Relaxed structures from a DFT study of P at the coincidence interface of Rh(111) with Ti-terminated TiN(111)

They can include metastable forms and reference structures, such as a clean host or a free molecule. Learned potentials proposed many of the starting structures, and made any amorphous part.

A periodic cell (N39PRh95Ti52), relaxed in r2SCAN with the first 42 atoms held:
187
Lattice="10.7495 0 0 -5.3747 9.3093 0 5.3747 -3.1031 22.6404" pbc="T T T"
N -0.007 6.211 18.443
N 8.236 -2.382 18.465
N 11.131 -1.672 18.489
N 14.062 -0.972 18.465
N 6.213 -0.243 18.474
N 9.096 0.505 18.489
N 11.999 1.18 18.489
N 4.157 1.887 18.52
N 7.029 2.67 18.52
N 9.928 3.368 18.465
N 2.043 4.051 18.474
N 4.915 4.766 18.52
N 7.847 5.515 18.474
Ti 10.742 0.004 19.644
Ti 12.8 -2.107 19.669
Ti 4.987 -1.451 19.657
Ti 7.885 -0.723 19.669
Ti 2.906 0.68 19.663
Ti 5.868 1.402 19.665
Ti 8.7 2.19 19.663
Ti 11.541 2.843 19.669
Ti 3.639 3.527 19.665
Ti 6.594 4.395 19.665
Ti 9.505 5.058 19.657
Ti 1.61 5.716 19.657
Ti 4.495 6.453 19.663
Rh 3.951 -0.752 21.787
Rh 6.628 -0.761 21.791
Rh 9.431 -0.79 21.755
Rh 12.085 -0.733 21.755
Rh 8.003 1.464 21.804
Rh 10.709 1.537 21.755
Rh 2.626 1.647 21.804
Rh 9.418 3.81 21.787
Rh 1.387 3.95 21.791
Rh 8.087 6.134 21.791
Rh -0.007 6.211 21.763
Rh 5.473 6.212 21.804
Rh 2.733 6.264 21.787
Rh 5.28 1.582 21.918
Rh 6.732 3.795 21.918
Rh 4.089 3.946 21.918
Rh -0.035 1.561 1.423
Rh 2.657 1.575 1.409
Rh 5.384 1.57 1.405
Rh 8.058 1.552 1.408
Rh -1.396 3.892 1.444
Rh 1.294 3.876 1.442
Rh 4.01 3.882 1.408
Rh 6.699 3.914 1.404
Rh 2.701 6.194 1.449
Rh 5.376 6.241 1.412
Rh -2.697 6.269 1.444
Rh 1.373 8.529 1.438
Rh 4.043 8.539 1.425
Rh -4.041 8.581 1.425
Rh -1.337 8.59 1.443
Rh -0.008 6.225 1.481
Rh 1.324 0.814 3.613
Rh 4.023 0.817 3.608
Rh 6.708 0.803 3.608
Rh 9.387 0.801 3.616
Rh -0.028 3.127 3.624
Rh 2.673 3.13 3.614
Rh 5.363 3.133 3.604
Rh 8.035 3.129 3.614
Rh 1.334 5.446 3.631
Rh 4.024 5.448 3.617
Rh -1.367 5.464 3.623
Rh 6.703 5.466 3.609
Rh -2.701 7.802 3.618
Rh -0.004 7.793 3.627
Rh 2.687 7.776 3.623
Rh 5.364 7.789 3.617
Rh 2.671 0.031 5.786
Rh 5.375 0.043 5.8
Rh 8.062 0.041 5.804
Rh 10.732 0.041 5.816
Rh 1.327 2.355 5.808
Rh 4.023 2.354 5.796
Rh 6.71 2.373 5.8
Rh 9.391 2.373 5.81
Rh -0.024 4.689 5.801
Rh 2.669 4.666 5.809
Rh 5.356 4.694 5.792
Rh 8.035 4.708 5.794
Rh -1.365 7.032 5.795
Rh 1.335 7.011 5.8
Rh 4.009 7.011 5.812
Rh 6.686 7.029 5.803
Rh -0.038 6.264 7.949
Rh 9.397 -0.754 8.026
Rh 4.046 -0.707 7.98
Rh 6.746 -0.731 7.977
Rh 12.078 -0.718 8.002
Rh 2.69 1.566 7.982
Rh 5.406 1.595 7.989
Rh 8.046 1.62 8.011
Rh 10.695 1.597 8.014
Rh 4.036 3.886 8.006
Rh 6.687 3.951 7.983
Rh 9.343 3.967 7.978
Rh 2.648 6.2 7.991
Rh 5.327 6.236 8.006
Rh 8.001 6.289 7.974
Rh 1.31 3.874 8.054
P 2.674 3.066 9.906
Rh 1.19 5.437 10.188
Rh -1.434 5.628 10.171
Rh 0.058 7.83 10.156
Rh 2.712 -1.328 10.263
Rh 6.793 0.811 10.27
Rh 9.406 0.799 10.302
Rh 4.076 0.931 10.3
Rh 1.353 1.018 10.336
Rh -0.191 3.186 10.262
Rh 5.428 3.155 10.279
Rh 8.005 3.259 10.284
Rh 3.843 5.282 10.3
Rh 6.624 5.57 10.271
Rh 2.746 7.686 10.259
Rh 5.414 7.882 10.311
Ti 4.883 -1.431 12.409
Ti 7.831 -0.678 12.393
Ti 10.74 -0.014 12.417
Ti 2.852 0.667 12.424
Ti 5.755 1.446 12.407
Ti 8.679 2.109 12.388
Ti 0.851 2.851 12.383
Ti 3.751 3.578 12.363
Ti 6.617 4.257 12.404
Ti 9.527 4.918 12.392
Ti 1.737 5.777 12.42
Ti 4.582 6.462 12.373
Ti 7.424 7.107 12.379
N 2.506 2.37 13.547
N 0.451 4.539 13.545
N 1.217 7.416 13.548
N 9.488 -1.181 13.564
N 12.384 -0.519 13.575
N 4.532 0.229 13.585
N 7.424 0.972 13.598
N 10.355 1.683 13.563
N 5.36 3.1 13.596
N 8.268 3.797 13.587
N 3.335 5.248 13.578
N 6.187 5.943 13.59
N -1.665 6.635 13.553
Ti 11.148 -1.682 14.786
Ti 3.292 -0.977 14.785
Ti 6.19 -0.235 14.773
Ti 9.089 0.492 14.79
Ti 11.996 1.19 14.781
Ti 4.13 1.9 14.777
Ti 7.024 2.633 14.786
Ti 9.928 3.337 14.776
Ti 2.079 4.045 14.761
Ti 4.947 4.762 14.775
Ti 7.848 5.477 14.773
Ti -0.001 6.194 14.754
Ti 2.896 6.931 14.774
N 12.802 -2.161 16.027
N 4.955 -1.438 16.017
N 7.848 -0.709 16.023
N 10.744 0 16.025
N 2.892 0.705 16.03
N 5.782 1.436 16.042
N 8.681 2.157 16.032
N 11.584 2.863 16.02
N 3.716 3.574 16.036
N 6.604 4.296 16.043
N 9.507 5.01 16.017
N 1.652 5.727 16.012
N 4.533 6.442 16.032
Ti 6.604 -1.901 17.274
Ti 9.492 -1.184 17.269
Ti 12.395 -0.49 17.267
Ti 4.548 0.234 17.288
Ti 7.446 0.967 17.283
Ti 10.342 1.678 17.265
Ti 2.478 2.373 17.282
Ti 5.367 3.106 17.312
Ti 8.265 3.831 17.285
Ti 0.418 4.538 17.273
Ti 3.29 5.25 17.284
Ti 6.182 5.973 17.282
Ti 9.088 6.676 17.275

A periodic cell (N39PRh95Ti52), relaxed in r2SCAN with the first 42 atoms held:
187
Lattice="10.7495 0 0 -5.3747 9.3093 0 5.3747 -3.1031 22.6404" pbc="T T T"
N -0.007 6.211 18.443
N 8.236 -2.382 18.465
N 11.131 -1.672 18.489
N 14.062 -0.972 18.465
N 6.213 -0.243 18.474
N 9.096 0.505 18.489
N 11.999 1.18 18.489
N 4.157 1.887 18.52
N 7.029 2.67 18.52
N 9.928 3.368 18.465
N 2.043 4.051 18.474
N 4.915 4.766 18.52
N 7.847 5.515 18.474
Ti 10.742 0.004 19.644
Ti 12.8 -2.107 19.669
Ti 4.987 -1.451 19.657
Ti 7.885 -0.723 19.669
Ti 2.906 0.68 19.663
Ti 5.868 1.402 19.665
Ti 8.7 2.19 19.663
Ti 11.541 2.843 19.669
Ti 3.639 3.527 19.665
Ti 6.594 4.395 19.665
Ti 9.505 5.058 19.657
Ti 1.61 5.716 19.657
Ti 4.495 6.453 19.663
Rh 3.951 -0.752 21.787
Rh 6.628 -0.761 21.791
Rh 9.431 -0.79 21.755
Rh 12.085 -0.733 21.755
Rh 8.003 1.464 21.804
Rh 10.709 1.537 21.755
Rh 2.626 1.647 21.804
Rh 9.418 3.81 21.787
Rh 1.387 3.95 21.791
Rh 8.087 6.134 21.791
Rh -0.007 6.211 21.763
Rh 5.473 6.212 21.804
Rh 2.733 6.264 21.787
Rh 5.28 1.582 21.918
Rh 6.732 3.795 21.918
Rh 4.089 3.946 21.918
Rh -0.028 1.548 1.422
Rh 8.064 1.541 1.409
Rh 2.664 1.564 1.41
Rh 5.39 1.559 1.407
Rh -1.39 3.882 1.444
Rh 1.299 3.863 1.438
Rh 4.016 3.87 1.407
Rh 6.705 3.904 1.407
Rh 2.708 6.181 1.445
Rh 5.383 6.229 1.41
Rh -2.693 6.26 1.438
Rh 1.382 8.519 1.439
Rh 4.049 8.527 1.423
Rh -4.033 8.568 1.423
Rh -1.33 8.579 1.444
Rh -0.004 6.214 1.483
Rh 1.335 0.793 3.613
Rh 4.032 0.798 3.612
Rh 6.721 0.787 3.611
Rh 9.4 0.779 3.614
Rh -0.022 3.106 3.619
Rh 2.681 3.107 3.611
Rh 5.371 3.113 3.608
Rh 8.044 3.112 3.615
Rh -1.362 5.447 3.623
Rh 1.341 5.426 3.624
Rh 4.035 5.431 3.613
Rh 6.709 5.446 3.612
Rh -2.689 7.788 3.619
Rh 0.008 7.776 3.623
Rh 2.7 7.757 3.62
Rh 5.38 7.77 3.615
Rh 2.691 0.018 5.809
Rh 5.393 0.015 5.795
Rh 8.077 0.012 5.802
Rh 10.747 0.012 5.816
Rh 1.331 2.327 5.803
Rh 4.034 2.329 5.799
Rh 9.395 2.344 5.81
Rh 6.721 2.35 5.801
Rh 2.676 4.647 5.793
Rh -0.021 4.662 5.792
Rh 5.36 4.666 5.8
Rh 8.045 4.684 5.795
Rh -1.344 7.013 5.791
Rh 1.357 6.983 5.791
Rh 4.031 6.985 5.81
Rh 6.709 7.008 5.804
Rh -0.003 6.223 7.938
Rh 6.761 -0.777 7.961
Rh 9.413 -0.787 8.022
Rh 4.078 -0.718 7.99
Rh 12.109 -0.74 8.021
Rh 2.682 1.565 8.004
Rh 5.408 1.57 7.998
Rh 8.06 1.566 8.005
Rh 10.718 1.57 8.021
Rh 1.3 3.865 7.961
Rh 4.009 3.856 7.994
Rh 6.69 3.922 8.004
Rh 9.34 3.918 7.99
Rh 2.699 6.157 7.988
Rh 5.373 6.22 8.006
Rh 8.054 6.268 7.964
P 5.384 3.114 9.976
Rh 1.278 5.382 10.135
Rh -1.361 5.552 10.148
Rh 0.101 7.755 10.143
Rh 2.78 -1.376 10.282
Rh 6.849 0.673 10.262
Rh 9.416 0.743 10.308
Rh 1.303 0.815 10.311
Rh 4.173 0.953 10.31
Rh -0.175 3.123 10.276
Rh 2.514 3.079 10.255
Rh 7.873 3.173 10.303
Rh 4.104 5.241 10.304
Rh 6.772 5.618 10.261
Rh 2.785 7.613 10.279
Rh 5.421 7.803 10.311
Ti 4.871 -1.401 12.393
Ti 7.832 -0.688 12.401
Ti 10.739 0.001 12.421
Ti 2.847 0.725 12.405
Ti 5.774 1.45 12.384
Ti 8.683 2.111 12.402
Ti 0.844 2.861 12.404
Ti 3.731 3.576 12.38
Ti 6.594 4.287 12.379
Ti 9.508 4.926 12.392
Ti 1.712 5.784 12.394
Ti 4.565 6.477 12.405
Ti 7.417 7.142 12.404
N 0.437 4.549 13.541
N -1.671 6.65 13.544
N 1.205 7.424 13.542
N 9.486 -1.176 13.578
N 12.388 -0.493 13.579
N 4.532 0.252 13.574
N 7.425 0.974 13.592
N 10.346 1.678 13.579
N 2.492 2.388 13.589
N 5.366 3.105 13.563
N 8.25 3.808 13.576
N 3.313 5.254 13.572
N 6.18 5.955 13.59
Ti -0.011 6.207 14.746
Ti 11.146 -1.672 14.797
Ti 3.295 -0.963 14.783
Ti 6.189 -0.23 14.77
Ti 9.087 0.491 14.797
Ti 11.989 1.191 14.798
Ti 4.14 1.909 14.775
Ti 7.014 2.642 14.776
Ti 9.922 3.346 14.781
Ti 2.068 4.06 14.769
Ti 4.943 4.766 14.775
Ti 7.84 5.485 14.771
Ti 2.879 6.933 14.781
N 12.803 -2.153 16.026
N 4.952 -1.431 16.014
N 7.842 -0.705 16.026
N 10.741 0.004 16.033
N 2.894 0.712 16.032
N 5.783 1.44 16.039
N 8.676 2.163 16.032
N 11.577 2.868 16.025
N 3.715 3.579 16.038
N 6.601 4.3 16.039
N 9.502 5.016 16.014
N 1.645 5.733 16.014
N 4.528 6.445 16.031
Ti 6.601 -1.899 17.273
Ti 9.49 -1.182 17.267
Ti 12.395 -0.486 17.268
Ti 4.548 0.237 17.285
Ti 7.444 0.972 17.283
Ti 10.34 1.682 17.268
Ti 2.478 2.377 17.281
Ti 5.368 3.108 17.312
Ti 8.263 3.833 17.284
Ti 0.415 4.542 17.272
Ti 3.291 5.251 17.285
Ti 6.179 5.974 17.282
Ti 9.086 6.678 17.273

A periodic cell (N39PRh95Ti52), relaxed in r2SCAN with the first 42 atoms held:
187
Lattice="10.7495 0 0 -5.3747 9.3093 0 5.3747 -3.1031 22.6404" pbc="T T T"
N -0.007 6.211 18.443
N 8.236 -2.382 18.465
N 11.131 -1.672 18.489
N 14.062 -0.972 18.465
N 6.213 -0.243 18.474
N 9.096 0.505 18.489
N 11.999 1.18 18.489
N 4.157 1.887 18.52
N 7.029 2.67 18.52
N 9.928 3.368 18.465
N 2.043 4.051 18.474
N 4.915 4.766 18.52
N 7.847 5.515 18.474
Ti 10.742 0.004 19.644
Ti 12.8 -2.107 19.669
Ti 4.987 -1.451 19.657
Ti 7.885 -0.723 19.669
Ti 2.906 0.68 19.663
Ti 5.868 1.402 19.665
Ti 8.7 2.19 19.663
Ti 11.541 2.843 19.669
Ti 3.639 3.527 19.665
Ti 6.594 4.395 19.665
Ti 9.505 5.058 19.657
Ti 1.61 5.716 19.657
Ti 4.495 6.453 19.663
Rh 3.951 -0.752 21.787
Rh 6.628 -0.761 21.791
Rh 9.431 -0.79 21.755
Rh 12.085 -0.733 21.755
Rh 8.003 1.464 21.804
Rh 10.709 1.537 21.755
Rh 2.626 1.647 21.804
Rh 9.418 3.81 21.787
Rh 1.387 3.95 21.791
Rh 8.087 6.134 21.791
Rh -0.007 6.211 21.763
Rh 5.473 6.212 21.804
Rh 2.733 6.264 21.787
Rh 5.28 1.582 21.918
Rh 6.732 3.795 21.918
Rh 4.089 3.946 21.918
Rh -0.029 1.547 1.42
Rh 8.06 1.539 1.409
Rh 2.663 1.563 1.41
Rh 5.387 1.558 1.406
Rh -1.393 3.88 1.445
Rh 1.299 3.863 1.44
Rh 4.015 3.869 1.407
Rh 6.703 3.901 1.406
Rh 2.706 6.178 1.448
Rh 5.382 6.225 1.409
Rh -2.693 6.256 1.438
Rh 1.375 8.517 1.44
Rh 4.046 8.523 1.421
Rh -4.034 8.565 1.42
Rh -1.333 8.579 1.446
Rh -0.006 6.212 1.484
Rh 1.334 0.79 3.612
Rh 4.029 0.795 3.617
Rh 6.715 0.779 3.614
Rh 9.395 0.776 3.612
Rh -0.024 3.093 3.605
Rh 2.678 3.109 3.615
Rh 5.368 3.11 3.607
Rh 8.043 3.106 3.618
Rh -1.36 5.44 3.624
Rh 1.339 5.427 3.627
Rh 4.034 5.429 3.618
Rh 6.713 5.443 3.614
Rh -2.7 7.789 3.605
Rh 0.002 7.771 3.625
Rh 2.703 7.758 3.608
Rh 5.376 7.766 3.612
Rh 2.682 0.003 5.804
Rh 5.385 0.026 5.8
Rh 8.073 0.011 5.801
Rh 10.743 0.008 5.815
Rh 1.33 2.32 5.802
Rh 4.026 2.324 5.812
Rh 6.719 2.342 5.811
Rh 9.403 2.34 5.804
Rh 2.689 4.639 5.8
Rh -0.01 4.658 5.811
Rh 5.358 4.665 5.81
Rh 8.03 4.667 5.799
Rh -1.355 6.996 5.809
Rh 1.34 6.987 5.819
Rh 4.019 6.992 5.805
Rh 6.7 7.003 5.801
P -0.03 6.206 7.671
Rh 4.073 -0.759 7.98
Rh 9.408 -0.784 8.011
Rh 12.099 -0.751 8.011
Rh 6.76 -0.739 7.98
Rh 2.706 1.547 8.014
Rh 5.396 1.572 8.007
Rh 8.056 1.587 8.014
Rh 10.725 1.563 8.011
Rh 1.34 3.836 7.979
Rh 4.024 3.858 8.007
Rh 6.691 3.905 8.005
Rh 9.371 3.924 7.98
Rh 2.673 6.17 7.98
Rh 5.347 6.199 8.014
Rh 8.012 6.242 7.979
Rh 1.254 5.413 10.099
Rh -1.329 5.535 10.109
Rh 0.07 7.71 10.107
Rh 1.31 0.806 10.297
Rh 4.109 0.774 10.274
Rh 6.785 0.771 10.287
Rh 9.402 0.752 10.298
Rh -0.099 3.126 10.26
Rh 2.634 3.063 10.287
Rh 5.372 3.112 10.296
Rh 8.028 3.192 10.273
Rh 3.978 5.375 10.273
Rh 6.695 5.509 10.288
Rh 2.724 7.68 10.259
Rh -2.635 7.847 10.262
Rh 5.403 7.786 10.298
Ti 4.874 -1.379 12.37
Ti 7.83 -0.675 12.398
Ti 10.74 0.001 12.412
Ti 2.85 0.732 12.389
Ti 5.75 1.462 12.408
Ti 8.68 2.114 12.389
Ti 0.859 2.861 12.399
Ti 3.752 3.599 12.407
Ti 6.602 4.261 12.408
Ti 9.495 4.923 12.37
Ti 1.728 5.774 12.368
Ti 4.569 6.472 12.392
Ti 7.409 7.132 12.399
N 0.436 4.551 13.525
N -1.667 6.654 13.527
N 1.206 7.423 13.525
N 9.485 -1.173 13.568
N 12.388 -0.495 13.568
N 4.523 0.252 13.583
N 7.422 0.979 13.596
N 10.35 1.679 13.568
N 2.498 2.39 13.595
N 5.367 3.106 13.623
N 8.26 3.803 13.585
N 3.316 5.265 13.583
N 6.181 5.951 13.596
Ti -0.009 6.21 14.725
Ti 11.143 -1.673 14.792
Ti 3.292 -0.962 14.77
Ti 6.187 -0.23 14.771
Ti 9.089 0.495 14.792
Ti 11.992 1.19 14.792
Ti 4.132 1.907 14.787
Ti 7.023 2.638 14.789
Ti 9.926 3.344 14.771
Ti 2.067 4.066 14.77
Ti 4.944 4.775 14.788
Ti 7.846 5.484 14.773
Ti 2.881 6.938 14.77
N 12.803 -2.153 16.023
N 4.952 -1.433 16.009
N 7.843 -0.703 16.023
N 10.742 0.004 16.029
N 2.891 0.709 16.034
N 5.784 1.438 16.046
N 8.682 2.162 16.034
N 11.579 2.868 16.023
N 3.713 3.581 16.045
N 6.605 4.302 16.046
N 9.506 5.018 16.009
N 1.643 5.736 16.009
N 4.528 6.45 16.034
Ti 6.601 -1.9 17.27
Ti 9.491 -1.182 17.266
Ti 12.396 -0.487 17.267
Ti 4.547 0.236 17.286
Ti 7.444 0.969 17.284
Ti 10.34 1.682 17.267
Ti 2.476 2.378 17.284
Ti 5.368 3.108 17.316
Ti 8.265 3.834 17.285
Ti 0.414 4.543 17.27
Ti 3.291 5.254 17.286
Ti 6.182 5.975 17.284
Ti 9.088 6.679 17.27

A periodic cell (N39PRh96Ti52), relaxed in r2SCAN with the first 42 atoms held:
188
Lattice="10.7495 0 0 -5.3747 9.3093 0 5.3747 -3.1031 22.6404" pbc="T T T"
N -0.007 6.211 18.443
N 8.236 -2.382 18.465
N 11.131 -1.672 18.489
N 14.062 -0.972 18.465
N 6.213 -0.243 18.474
N 9.096 0.505 18.489
N 11.999 1.18 18.489
N 4.157 1.887 18.52
N 7.029 2.67 18.52
N 9.928 3.368 18.465
N 2.043 4.051 18.474
N 4.915 4.766 18.52
N 7.847 5.515 18.474
Ti 10.742 0.004 19.644
Ti 12.8 -2.107 19.669
Ti 4.987 -1.451 19.657
Ti 7.885 -0.723 19.669
Ti 2.906 0.68 19.663
Ti 5.868 1.402 19.665
Ti 8.7 2.19 19.663
Ti 11.541 2.843 19.669
Ti 3.639 3.527 19.665
Ti 6.594 4.395 19.665
Ti 9.505 5.058 19.657
Ti 1.61 5.716 19.657
Ti 4.495 6.453 19.663
Rh 3.951 -0.752 21.787
Rh 6.628 -0.761 21.791
Rh 9.431 -0.79 21.755
Rh 12.085 -0.733 21.755
Rh 8.003 1.464 21.804
Rh 10.709 1.537 21.755
Rh 2.626 1.647 21.804
Rh 9.418 3.81 21.787
Rh 1.387 3.95 21.791
Rh 8.087 6.134 21.791
Rh -0.007 6.211 21.763
Rh 5.473 6.212 21.804
Rh 2.733 6.264 21.787
Rh 5.28 1.582 21.918
Rh 6.732 3.795 21.918
Rh 4.089 3.946 21.918
Rh 8.062 1.546 1.395
Rh -0.035 1.556 1.406
Rh 2.659 1.572 1.392
Rh 5.389 1.565 1.391
Rh -1.397 3.889 1.421
Rh 1.293 3.873 1.421
Rh 4.014 3.878 1.391
Rh 6.704 3.911 1.388
Rh 2.706 6.191 1.432
Rh 5.384 6.239 1.395
Rh -2.693 6.266 1.414
Rh 1.38 8.524 1.425
Rh 4.048 8.534 1.411
Rh -4.036 8.576 1.404
Rh -1.333 8.586 1.424
Rh -0.009 6.222 1.459
Rh 1.326 0.802 3.579
Rh 4.029 0.807 3.575
Rh 6.72 0.793 3.587
Rh 9.395 0.79 3.598
Rh -0.037 3.122 3.585
Rh 2.673 3.127 3.572
Rh 5.374 3.126 3.571
Rh 8.046 3.121 3.584
Rh 1.335 5.45 3.593
Rh 4.037 5.449 3.584
Rh -1.363 5.457 3.599
Rh 6.717 5.462 3.578
Rh -2.695 7.79 3.583
Rh 0.004 7.783 3.595
Rh 2.699 7.772 3.604
Rh 5.377 7.783 3.595
Rh 2.692 0.004 5.73
Rh 5.375 0.017 5.749
Rh 4.022 2.348 5.729
Rh 1.305 2.373 5.725
Rh 2.654 4.676 5.735
Rh 5.392 4.685 5.734
Rh 8.072 0.034 5.785
Rh 10.744 0.03 5.793
Rh 6.726 2.377 5.756
Rh 9.391 2.36 5.784
Rh -0.028 4.685 5.758
Rh 8.05 4.695 5.771
Rh -1.357 7.012 5.758
Rh 1.345 7.011 5.762
Rh 4.032 7.009 5.782
Rh 6.705 7.017 5.777
Rh 2.484 1.475 7.821
Rh 4.026 4.072 7.83
Rh 4.055 -0.756 7.943
Rh 5.517 1.51 7.88
Rh 1.284 3.902 7.941
Rh -0.016 6.249 7.91
Rh 2.666 6.237 7.95
Rh 6.763 -0.756 7.964
Rh 9.409 -0.753 8
Rh 12.075 -0.779 8.007
Rh 8.079 1.611 8.007
Rh 10.68 1.598 8.017
Rh 6.724 3.941 7.966
Rh 9.364 3.94 7.972
Rh 5.383 6.25 8
Rh 8.037 6.265 7.965
P 3.936 2.35 9.104
Rh 1.281 5.465 10.086
Rh 0.1 7.769 10.139
Rh -1.35 5.567 10.151
Rh 1.326 0.83 10.333
Rh 6.859 0.785 10.301
Rh 9.446 0.779 10.309
Rh -0.106 3.161 10.284
Rh 8.059 3.229 10.268
Rh 4 5.441 10.258
Rh 6.711 5.526 10.297
Rh 2.756 7.715 10.252
Rh 5.425 7.808 10.315
Rh -2.641 7.877 10.261
Rh 5.489 3.173 10.433
Rh 4.195 0.681 10.458
Rh 2.488 3.237 10.461
Ti 4.88 -1.419 12.431
Ti 7.823 -0.681 12.405
Ti 10.732 -0.01 12.428
Ti 8.672 2.106 12.397
Ti 9.507 4.913 12.4
Ti 1.72 5.758 12.39
Ti 4.572 6.466 12.4
Ti 7.412 7.121 12.407
Ti 2.822 0.712 12.458
Ti 5.764 1.449 12.47
Ti 0.829 2.827 12.47
Ti 3.761 3.605 12.495
Ti 6.624 4.279 12.486
N 1.211 7.409 13.548
N 9.481 -1.183 13.581
N 12.379 -0.51 13.597
N 4.524 0.235 13.625
N 7.427 0.966 13.623
N 10.333 1.661 13.6
N 2.497 2.382 13.636
N 8.268 3.793 13.615
N 0.438 4.537 13.555
N 3.316 5.263 13.606
N 6.182 5.955 13.62
N -1.671 6.64 13.559
N 5.378 3.098 13.666
Ti 11.145 -1.68 14.804
Ti 3.292 -0.973 14.796
Ti 6.189 -0.245 14.793
Ti 9.085 0.488 14.803
Ti 11.986 1.18 14.826
Ti 4.133 1.894 14.823
Ti 7.025 2.63 14.817
Ti 9.915 3.337 14.796
Ti 2.064 4.058 14.799
Ti 4.949 4.775 14.82
Ti 7.85 5.486 14.795
Ti -0.008 6.195 14.753
Ti 2.88 6.93 14.78
N 12.8 -2.158 16.039
N 4.952 -1.44 16.026
N 7.844 -0.71 16.036
N 10.737 -0.004 16.045
N 11.576 2.863 16.042
N 9.506 5.013 16.027
N 1.644 5.734 16.024
N 4.526 6.449 16.047
N 2.889 0.702 16.053
N 5.786 1.431 16.064
N 8.683 2.154 16.052
N 3.714 3.578 16.065
N 6.606 4.3 16.064
Ti 6.602 -1.903 17.28
Ti 9.49 -1.185 17.273
Ti 12.395 -0.491 17.277
Ti 4.548 0.233 17.298
Ti 7.446 0.966 17.294
Ti 10.34 1.679 17.277
Ti 2.476 2.376 17.297
Ti 5.368 3.107 17.33
Ti 8.265 3.832 17.295
Ti 0.414 4.54 17.279
Ti 3.289 5.252 17.296
Ti 6.181 5.974 17.295
Ti 9.087 6.676 17.28
